Relaxed structures from a DFT study of SiH3I adsorbed on Si-terminated tetragonal WSi2(112)

They can include metastable forms and reference structures, such as a clean host or a free molecule. Learned potentials proposed many of the starting structures, and made any amorphous part.

A slab (H3ISi61W24), relaxed in rev-vdW-DF2 with the first 48 atoms held:
89
Lattice="12.8777 0 0 -3.2607 9.6582 0 0 0 25" pbc="T T F"
Si 3.079 3.092 6
Si 9.518 3.092 6
Si -0.154 6.311 6
Si 6.285 6.311 6
Si 3.051 9.531 6
Si 9.49 9.531 6
Si 5.51 2.3 6.67
Si 11.949 2.3 6.67
Si 2.276 5.519 6.67
Si 8.715 5.519 6.67
Si -0.957 8.739 6.67
Si 5.482 8.739 6.67
W 1.479 1.485 7.322
W 7.918 1.485 7.322
W 4.685 4.705 7.322
W 11.124 4.705 7.322
W 1.451 7.924 7.322
W 7.89 7.924 7.322
Si 3.887 0.671 7.973
Si 10.326 0.671 7.973
Si 0.654 3.89 7.973
Si 7.093 3.89 7.973
Si 3.86 7.109 7.973
Si 10.299 7.109 7.973
Si 3.085 3.098 8.643
Si 9.524 3.098 8.643
Si -0.148 6.317 8.643
Si 6.29 6.317 8.643
Si 3.057 9.537 8.643
Si 9.496 9.537 8.643
W 5.493 2.283 9.294
W 11.932 2.283 9.294
W 2.26 5.503 9.294
W 8.699 5.503 9.294
W -0.973 8.722 9.294
W 5.465 8.722 9.294
Si 1.462 1.468 9.946
Si 7.901 1.468 9.946
Si 4.668 4.688 9.946
Si 11.107 4.688 9.946
Si 1.435 7.907 9.946
Si 7.874 7.907 9.946
Si 3.893 0.676 10.616
Si 10.332 0.676 10.616
Si 0.66 3.896 10.616
Si 7.099 3.896 10.616
Si 3.866 7.115 10.616
Si 10.304 7.115 10.616
W 3.077 3.087 11.272
W 9.515 3.09 11.275
W -0.157 6.31 11.271
W 6.282 6.308 11.271
W 3.049 9.528 11.271
W 9.49 9.527 11.279
Si 5.504 2.298 11.882
Si 11.937 2.308 11.854
Si 2.273 5.52 11.88
Si 8.71 5.517 11.884
Si -0.96 8.733 11.885
Si 5.473 8.737 11.88
Si 1.479 1.454 12.74
Si 7.902 1.454 12.762
Si 4.67 4.671 12.764
Si 11.107 4.675 12.766
Si 1.44 7.894 12.759
Si 7.875 7.89 12.753
W 3.916 0.704 13.181
W 10.354 0.703 13.173
W 0.686 3.923 13.176
W 7.123 3.923 13.179
W 3.89 7.142 13.181
W 10.33 7.141 13.181
Si 3.085 3.046 13.891
Si 9.526 3.042 13.896
Si -0.143 6.266 13.881
Si 6.294 6.267 13.888
Si 3.06 9.488 13.888
Si 9.492 9.469 13.894
Si -0.676 2.167 14.331
Si 5.715 2.212 14.388
Si 2.49 5.424 14.383
Si 8.921 5.426 14.394
Si -0.742 8.64 14.396
Si 5.703 8.645 14.382
H -1.534 5.052 16.354
H 0.797 4.699 17.114
Si -0.645 4.494 17.409
I 11.833 2.037 17.457
H -1.007 4.992 18.764

A slab (H3ISi61W24), relaxed in rev-vdW-DF2 with the first 48 atoms held:
89
Lattice="12.8777 0 0 -3.2607 9.6582 0 0 0 25" pbc="T T F"
Si 3.079 3.092 6
Si 9.518 3.092 6
Si -0.154 6.311 6
Si 6.285 6.311 6
Si 3.051 9.531 6
Si 9.49 9.531 6
Si 5.51 2.3 6.67
Si 11.949 2.3 6.67
Si 2.276 5.519 6.67
Si 8.715 5.519 6.67
Si -0.957 8.739 6.67
Si 5.482 8.739 6.67
W 1.479 1.485 7.322
W 7.918 1.485 7.322
W 4.685 4.705 7.322
W 11.124 4.705 7.322
W 1.451 7.924 7.322
W 7.89 7.924 7.322
Si 3.887 0.671 7.973
Si 10.326 0.671 7.973
Si 0.654 3.89 7.973
Si 7.093 3.89 7.973
Si 3.86 7.109 7.973
Si 10.299 7.109 7.973
Si 3.085 3.098 8.643
Si 9.524 3.098 8.643
Si -0.148 6.317 8.643
Si 6.29 6.317 8.643
Si 3.057 9.537 8.643
Si 9.496 9.537 8.643
W 5.493 2.283 9.294
W 11.932 2.283 9.294
W 2.26 5.503 9.294
W 8.699 5.503 9.294
W -0.973 8.722 9.294
W 5.465 8.722 9.294
Si 1.462 1.468 9.946
Si 7.901 1.468 9.946
Si 4.668 4.688 9.946
Si 11.107 4.688 9.946
Si 1.435 7.907 9.946
Si 7.874 7.907 9.946
Si 3.893 0.676 10.616
Si 10.332 0.676 10.616
Si 0.66 3.896 10.616
Si 7.099 3.896 10.616
Si 3.866 7.115 10.616
Si 10.304 7.115 10.616
W 3.077 3.087 11.272
W 9.514 3.09 11.275
W -0.157 6.31 11.271
W 6.282 6.308 11.271
W 3.049 9.528 11.271
W 9.49 9.527 11.28
Si 5.504 2.298 11.882
Si 11.937 2.307 11.854
Si 2.273 5.52 11.88
Si 8.71 5.517 11.884
Si -0.96 8.733 11.885
Si 5.473 8.737 11.88
Si 1.479 1.453 12.74
Si 7.903 1.454 12.762
Si 4.671 4.671 12.764
Si 11.107 4.675 12.765
Si 1.44 7.894 12.759
Si 7.875 7.89 12.753
W 3.916 0.704 13.181
W 10.354 0.703 13.173
W 0.686 3.923 13.176
W 7.123 3.923 13.18
W 3.89 7.142 13.181
W 10.33 7.141 13.181
Si 3.085 3.046 13.891
Si 9.526 3.042 13.896
Si -0.143 6.266 13.881
Si 6.294 6.266 13.888
Si 3.061 9.488 13.888
Si 9.492 9.469 13.894
Si -0.675 2.167 14.331
Si 5.716 2.211 14.388
Si 2.491 5.424 14.383
Si 8.925 5.424 14.395
Si -0.741 8.639 14.396
Si 5.704 8.644 14.382
H -1.48 5.067 16.382
H 0.855 4.644 17.094
Si -0.587 4.476 17.416
I 11.827 2.03 17.455
H -0.91 4.974 18.78

A slab (H3ISi61W24), relaxed in rev-vdW-DF2 with the first 48 atoms held:
89
Lattice="12.8777 0 0 -3.2607 9.6582 0 0 0 25" pbc="T T F"
Si 3.079 3.092 6
Si 9.518 3.092 6
Si -0.154 6.311 6
Si 6.285 6.311 6
Si 3.051 9.531 6
Si 9.49 9.531 6
Si 5.51 2.3 6.67
Si 11.949 2.3 6.67
Si 2.276 5.519 6.67
Si 8.715 5.519 6.67
Si -0.957 8.739 6.67
Si 5.482 8.739 6.67
W 1.479 1.485 7.322
W 7.918 1.485 7.322
W 4.685 4.705 7.322
W 11.124 4.705 7.322
W 1.451 7.924 7.322
W 7.89 7.924 7.322
Si 3.887 0.671 7.973
Si 10.326 0.671 7.973
Si 0.654 3.89 7.973
Si 7.093 3.89 7.973
Si 3.86 7.109 7.973
Si 10.299 7.109 7.973
Si 3.085 3.098 8.643
Si 9.524 3.098 8.643
Si -0.148 6.317 8.643
Si 6.29 6.317 8.643
Si 3.057 9.537 8.643
Si 9.496 9.537 8.643
W 5.493 2.283 9.294
W 11.932 2.283 9.294
W 2.26 5.503 9.294
W 8.699 5.503 9.294
W -0.973 8.722 9.294
W 5.465 8.722 9.294
Si 1.462 1.468 9.946
Si 7.901 1.468 9.946
Si 4.668 4.688 9.946
Si 11.107 4.688 9.946
Si 1.435 7.907 9.946
Si 7.874 7.907 9.946
Si 3.893 0.676 10.616
Si 10.332 0.676 10.616
Si 0.66 3.896 10.616
Si 7.099 3.896 10.616
Si 3.866 7.115 10.616
Si 10.304 7.115 10.616
W 3.075 3.091 11.273
W 9.516 3.088 11.271
W -0.156 6.309 11.273
W 6.283 6.309 11.27
W 3.051 9.527 11.274
W 9.487 9.528 11.271
Si 5.5 2.306 11.857
Si 11.943 2.299 11.882
Si 2.271 5.518 11.888
Si 8.712 5.519 11.88
Si -0.965 8.737 11.881
Si 5.479 8.734 11.883
Si 7.915 1.456 12.749
Si 1.463 1.456 12.762
Si 4.666 4.675 12.765
Si 11.11 4.673 12.763
Si 1.437 7.894 12.759
Si 7.877 7.892 12.761
W 3.915 0.706 13.171
W 10.355 0.704 13.18
W 0.683 3.924 13.179
W 7.124 3.921 13.177
W 3.893 7.139 13.177
W 10.328 7.141 13.18
Si 3.084 3.049 13.894
Si 9.526 3.05 13.888
Si -0.145 6.271 13.891
Si 6.294 6.263 13.885
Si 3.061 9.478 13.877
Si 9.498 9.492 13.886
Si 5.733 2.185 14.343
Si -0.735 2.22 14.389
Si 2.479 5.433 14.405
Si 8.919 5.428 14.386
Si 5.698 8.638 14.391
Si -0.759 8.662 14.383
H 1.577 8.444 16.3
H 3.861 8.375 17.265
Si 2.457 8.832 17.438
I 5.75 1.665 17.509
H 1.897 8.391 18.744

A slab (H3ISi61W24), relaxed in rev-vdW-DF2 with the first 48 atoms held:
89
Lattice="12.8777 0 0 -3.2607 9.6582 0 0 0 25" pbc="T T F"
Si 3.079 3.092 6
Si 9.518 3.092 6
Si -0.154 6.311 6
Si 6.285 6.311 6
Si 3.051 9.531 6
Si 9.49 9.531 6
Si 5.51 2.3 6.67
Si 11.949 2.3 6.67
Si 2.276 5.519 6.67
Si 8.715 5.519 6.67
Si -0.957 8.739 6.67
Si 5.482 8.739 6.67
W 1.479 1.485 7.322
W 7.918 1.485 7.322
W 4.685 4.705 7.322
W 11.124 4.705 7.322
W 1.451 7.924 7.322
W 7.89 7.924 7.322
Si 3.887 0.671 7.973
Si 10.326 0.671 7.973
Si 0.654 3.89 7.973
Si 7.093 3.89 7.973
Si 3.86 7.109 7.973
Si 10.299 7.109 7.973
Si 3.085 3.098 8.643
Si 9.524 3.098 8.643
Si -0.148 6.317 8.643
Si 6.29 6.317 8.643
Si 3.057 9.537 8.643
Si 9.496 9.537 8.643
W 5.493 2.283 9.294
W 11.932 2.283 9.294
W 2.26 5.503 9.294
W 8.699 5.503 9.294
W -0.973 8.722 9.294
W 5.465 8.722 9.294
Si 1.462 1.468 9.946
Si 7.901 1.468 9.946
Si 4.668 4.688 9.946
Si 11.107 4.688 9.946
Si 1.435 7.907 9.946
Si 7.874 7.907 9.946
Si 3.893 0.676 10.616
Si 10.332 0.676 10.616
Si 0.66 3.896 10.616
Si 7.099 3.896 10.616
Si 3.866 7.115 10.616
Si 10.304 7.115 10.616
W 3.077 3.087 11.271
W 9.515 3.09 11.274
W -0.157 6.309 11.272
W 6.282 6.309 11.271
W 3.049 9.528 11.27
W 9.49 9.527 11.28
Si 5.505 2.297 11.883
Si 11.94 2.305 11.854
Si 2.272 5.521 11.88
Si 8.709 5.518 11.883
Si -0.96 8.733 11.885
Si 5.473 8.737 11.88
Si 1.477 1.455 12.745
Si 7.901 1.454 12.764
Si 4.672 4.675 12.76
Si 11.107 4.676 12.764
Si 1.437 7.893 12.765
Si 7.875 7.892 12.756
W 3.917 0.704 13.177
W 10.353 0.703 13.172
W 0.685 3.922 13.177
W 7.122 3.923 13.18
W 3.89 7.142 13.18
W 10.329 7.141 13.182
Si 9.524 3.045 13.892
Si 3.089 3.053 13.882
Si -0.147 6.267 13.89
Si 6.294 6.269 13.888
Si 3.061 9.492 13.886
Si 9.493 9.479 13.896
Si -0.713 2.194 14.334
Si 5.7 2.22 14.395
Si 2.476 5.435 14.386
Si 8.919 5.429 14.39
Si 5.696 8.649 14.383
Si -0.753 8.651 14.396
H 2.021 1.756 16.433
H 1.442 4.049 17.149
I 11.834 1.974 17.475
Si 1.364 2.599 17.468
H 1.878 2.308 18.833

A slab (H3ISi61W24), relaxed in rev-vdW-DF2 with the first 48 atoms held:
89
Lattice="12.8777 0 0 -3.2607 9.6582 0 0 0 25" pbc="T T F"
Si 3.079 3.092 6
Si 9.518 3.092 6
Si -0.154 6.311 6
Si 6.285 6.311 6
Si 3.051 9.531 6
Si 9.49 9.531 6
Si 5.51 2.3 6.67
Si 11.949 2.3 6.67
Si 2.276 5.519 6.67
Si 8.715 5.519 6.67
Si -0.957 8.739 6.67
Si 5.482 8.739 6.67
W 1.479 1.485 7.322
W 7.918 1.485 7.322
W 4.685 4.705 7.322
W 11.124 4.705 7.322
W 1.451 7.924 7.322
W 7.89 7.924 7.322
Si 3.887 0.671 7.973
Si 10.326 0.671 7.973
Si 0.654 3.89 7.973
Si 7.093 3.89 7.973
Si 3.86 7.109 7.973
Si 10.299 7.109 7.973
Si 3.085 3.098 8.643
Si 9.524 3.098 8.643
Si -0.148 6.317 8.643
Si 6.29 6.317 8.643
Si 3.057 9.537 8.643
Si 9.496 9.537 8.643
W 5.493 2.283 9.294
W 11.932 2.283 9.294
W 2.26 5.503 9.294
W 8.699 5.503 9.294
W -0.973 8.722 9.294
W 5.465 8.722 9.294
Si 1.462 1.468 9.946
Si 7.901 1.468 9.946
Si 4.668 4.688 9.946
Si 11.107 4.688 9.946
Si 1.435 7.907 9.946
Si 7.874 7.907 9.946
Si 3.893 0.676 10.616
Si 10.332 0.676 10.616
Si 0.66 3.896 10.616
Si 7.099 3.896 10.616
Si 3.866 7.115 10.616
Si 10.304 7.115 10.616
W 3.079 3.088 11.275
W 9.515 3.089 11.271
W -0.158 6.311 11.273
W 6.283 6.307 11.271
W 3.05 9.528 11.269
W 9.488 9.529 11.273
Si 5.507 2.295 11.883
Si 11.94 2.298 11.881
Si 2.267 5.525 11.856
Si 8.71 5.518 11.882
Si -0.962 8.737 11.888
Si 5.479 8.739 11.88
Si 4.682 4.676 12.748
Si 1.465 1.455 12.759
Si 7.905 1.453 12.762
Si 11.107 4.676 12.762
Si 1.433 7.895 12.765
Si 7.876 7.892 12.763
W 3.921 0.7 13.177
W 10.355 0.702 13.181
W 0.682 3.925 13.171
W 7.122 3.923 13.18
W 3.891 7.14 13.177
W 10.328 7.144 13.18
Si 3.088 3.039 13.879
Si 9.525 3.053 13.886
Si -0.149 6.268 13.894
Si 6.293 6.269 13.888
Si 3.061 9.482 13.885
Si 9.499 9.491 13.891
Si 2.498 5.406 14.341
Si -0.733 2.224 14.383
Si 5.725 2.199 14.392
Si 8.91 5.44 14.389
Si 5.686 8.648 14.386
Si -0.755 8.652 14.405
H 1.584 2.014 16.308
H 3.872 1.994 17.267
Si 2.459 2.421 17.442
I 2.44 4.913 17.506
H 1.912 1.974 18.752
